Relaxed point defects in Cu2CdSiS4 (Pmn21)

Each is one defect in a periodic cell, named by the atoms that it adds and removes. Nearby atoms may have rearranged, and its site needn't be the most stable one. Unless it was free, the lattice is the bulk crystal's, which may come from another functional.

One Cu vacancy (Cd20Cu39S80Si20, charge -1), relaxed in r2SCAN+rVV10:
159
Lattice="15.1632 0 0 7.5816 -6.4047 -12.4387 7.5816 12.8095 -6.2193" pbc="T T T"
S 18.976 5.054 -16.541
S 26.531 5.058 -16.54
S 13.466 2.196 -16.353
S 16.862 2.195 -16.355
S 21.055 2.188 -16.355
S 24.443 2.183 -16.354
S 15.167 5.511 -16.119
S 22.75 5.501 -16.122
Si 15.165 1.169 -15.558
Si 22.746 1.153 -15.553
Cd 18.866 7.416 -15.617
Si 15.18 7.59 -15.565
Si 22.726 7.569 -15.566
Cd 18.957 0.989 -15.54
Cd 26.539 0.975 -15.529
Cu 20.874 4.335 -15.517
Cu 24.623 4.328 -15.512
Cu 13.287 4.354 -15.524
Cu 17.055 4.351 -15.526
Cd 26.543 7.389 -15.547
S 15.17 1.348 -13.425
S 22.745 1.312 -13.42
S 15.145 7.748 -13.418
S 22.737 7.749 -13.43
S 9.712 -2.244 -13.251
S 13.073 -2.183 -13.253
S 17.256 -2.177 -13.252
S 13.066 4.227 -13.255
S 17.261 4.22 -13.258
S 20.655 4.207 -13.251
S 20.658 -2.181 -13.247
S 24.832 4.212 -13.247
S 11.386 0.918 -13.004
S 18.951 0.907 -13.007
S 11.361 7.31 -13.007
S 18.952 7.307 -13.046
Si 11.346 -1.17 -12.479
Si 18.962 -1.163 -12.454
Si 11.366 5.243 -12.454
Si 18.959 5.251 -12.469
Cu 13.21 -4.352 -12.435
Cu 20.891 -4.35 -12.438
Cu 17.083 -4.316 -12.406
Cd 22.822 -1.051 -12.439
Cd 15.148 -0.986 -12.429
Cu 13.255 2.087 -12.409
Cu 17.084 2.089 -12.403
Cu 20.837 2.06 -12.409
Cu 24.658 2.066 -12.405
Cd 15.167 5.427 -12.438
Cd 22.74 5.425 -12.431
Cu 13.237 8.48 -12.398
Cu 17.074 8.463 -12.411
Cu 20.819 8.475 -12.412
Cu 24.645 8.474 -12.396
S 11.359 -1.34 -10.333
S 18.941 -1.348 -10.321
S 11.366 5.063 -10.32
S 18.951 5.065 -10.332
S 9.221 -4.222 -10.227
S 13.452 -4.226 -10.152
S 16.853 -4.224 -10.138
S 21.036 -4.223 -10.148
S 9.273 2.181 -10.139
S 13.466 2.188 -10.143
S 16.862 2.181 -10.14
S 21.045 2.185 -10.143
S 13.467 8.592 -10.135
S 16.861 8.59 -10.144
S 21.047 8.593 -10.144
S 24.442 8.594 -10.135
S 7.567 -0.915 -9.891
S 15.155 -0.914 -9.891
S 15.158 5.493 -9.898
S 22.74 5.497 -9.893
Cu 9.456 -2.131 -9.322
Cu 13.258 -2.087 -9.301
Cu 17.039 -2.089 -9.284
Cu 20.842 -2.09 -9.29
Cd 11.371 0.964 -9.333
Cd 18.958 0.972 -9.323
Si 7.575 1.147 -9.344
Si 15.16 1.155 -9.345
Cu 9.463 4.321 -9.292
Cu 13.267 4.324 -9.292
Cu 17.048 4.325 -9.298
Cu 20.848 4.324 -9.293
Cd 11.373 7.39 -9.315
Cd 18.956 7.386 -9.323
Si 15.166 7.562 -9.342
Si 22.744 7.568 -9.339
Cu 9.472 10.742 -9.29
Cu 13.275 10.739 -9.295
Cu 17.052 10.738 -9.295
Cu 20.855 10.738 -9.287
S 7.579 1.342 -7.207
S 15.164 1.346 -7.216
S 15.182 7.745 -7.21
S 7.589 7.753 -7.207
S 5.482 -2.185 -7.021
S 9.676 -2.199 -7.043
S 13.07 -2.185 -7.031
S 17.253 -2.186 -7.018
S 9.675 4.217 -7.029
S 13.069 4.217 -7.031
S 17.263 4.22 -7.037
S 20.654 4.215 -7.03
S 9.685 10.627 -7.026
S 13.086 10.611 -7.032
S 17.27 10.632 -7.032
S 20.688 10.653 -7.016
S 11.366 0.904 -6.795
S 18.956 0.909 -6.792
S 11.382 7.316 -6.779
S 18.966 7.321 -6.787
Si 11.366 -1.166 -6.239
Si 18.951 -1.154 -6.218
Cd 7.589 -0.989 -6.214
Cd 15.16 -0.973 -6.191
Cu 5.675 2.076 -6.169
Cu 9.49 2.073 -6.176
Cu 13.253 2.072 -6.194
Cu 17.075 2.072 -6.189
Si 11.374 5.246 -6.232
Si 18.959 5.249 -6.234
Cd 7.582 5.428 -6.21
Cd 15.168 5.419 -6.206
Cu 9.503 8.497 -6.181
Cu 13.277 8.481 -6.185
Cu 17.086 8.494 -6.18
Cu 20.848 8.505 -6.184
Si 11.391 11.668 -6.24
Si 18.973 11.656 -6.234
Cd 15.162 11.836 -6.22
Cd 7.634 11.945 -6.225
S 3.794 -1.315 -4.09
S 11.371 -1.34 -4.104
S 11.372 5.065 -4.102
S 18.953 5.063 -4.108
S 5.858 2.174 -3.905
S 9.271 2.188 -3.915
S 13.451 2.193 -3.935
S 16.843 2.188 -3.943
S 7.582 -0.904 -3.677
S 15.157 -0.902 -3.67
S 7.581 5.504 -3.677
S 15.167 5.494 -3.679
Cd 11.376 0.988 -3.094
Si 7.567 1.165 -3.118
Si 15.147 1.175 -3.095
Cu 5.697 4.335 -3.081
Cu 9.466 4.337 -3.078
Cu 13.279 4.338 -3.075
Cu 17.053 4.33 -3.063
Cd 3.737 1.004 -3.002
S 7.58 1.356 -0.987
S 15.248 1.425 -1.011
S 11.383 0.917 -0.559
S 3.719 0.905 -0.502
